Relaxed crystal structures

CsN3 (R-3m), relaxed in r2SCAN+rVV10:
{"group": "R-3m", "cell": {"a": 4.68, "c": 17.031}, "sites": [["Cs", "3a", 0, 0, 0], ["N", "3b", 0, 0, 0.5], ["N", "6c", 0, 0, 0.4309]]}

Cs2(N3)Br (P4/mmm), relaxed in r2SCAN+rVV10:
{"group": "P4/mmm", "cell": {"a": 4.102, "c": 9.888}, "sites": [["Cs", "2h", 0.5, 0.5, 0.2763], ["Br", "1b", 0, 0, 0.5], ["N", "1a", 0, 0, 0], ["N", "2g", 0, 0, 0.1192]]}
